Relaxed crystal structures

NbBS (R-3m), relaxed in r2SCAN+rVV10:
{"group": "R-3m", "cell": {"a": 3.201, "c": 28.603}, "sites": [["Nb", "6c", 0, 0, 0.0554], ["B", "6c", 0, 0, 0.3336], ["S", "6c", 0, 0, 0.2208]]}

ZrSI (Cmcm), relaxed in r2SCAN+rVV10:
{"group": "Cmcm", "cell": {"a": 3.844, "b": 18.6, "c": 5.05}, "sites": [["Zr", "4c", 0, 0.208, 0.25], ["S", "4c", 0, 0.8016, 0.25], ["I", "4c", 0, 0.588, 0.25]]}

ZrSI (Pmmn), relaxed in r2SCAN+rVV10:
{"group": "Pmmn", "origin": 2, "cell": {"a": 3.852, "b": 5.055, "c": 8.558}, "sites": [["Zr", "2a", 0.25, 0.25, 0.0906], ["S", "2b", 0.25, 0.75, 0.1126], ["I", "2b", 0.25, 0.75, 0.6494]]}

HfHS (R-3m), relaxed in r2SCAN+rVV10:
{"group": "R-3m", "cell": {"a": 3.488, "c": 25.743}, "sites": [["Hf", "6c", 0, 0, 0.1154], ["H", "6c", 0, 0, 0.1931], ["S", "6c", 0, 0, 0.3914]]}

HfTeS (P3m1), relaxed in r2SCAN+rVV10:
{"group": "P3m1", "cell": {"a": 3.799, "c": 6.372}, "sites": [["Hf", "1a", 0, 0, 0], ["Te", "1b", "1/3", "2/3", 0.2933], ["S", "1c", "2/3", "1/3", 0.7976]]}

HfTeS (P-3m1), relaxed in r2SCAN+rVV10:
{"group": "P-3m1", "cell": {"a": 3.802, "c": 12.734}, "sites": [["Hf", "2c", 0, 0, 0.2198], ["Te", "2d", "1/3", "2/3", 0.3665], ["S", "2d", "1/3", "2/3", 0.8812]]}

TiTeS (P-3m1), relaxed in r2SCAN+rVV10:
{"group": "P-3m1", "cell": {"a": 3.59, "c": 12.771}, "sites": [["Ti", "2c", 0, 0, 0.2118], ["Te", "2d", "1/3", "2/3", 0.3581], ["S", "2d", "1/3", "2/3", 0.8831]]}
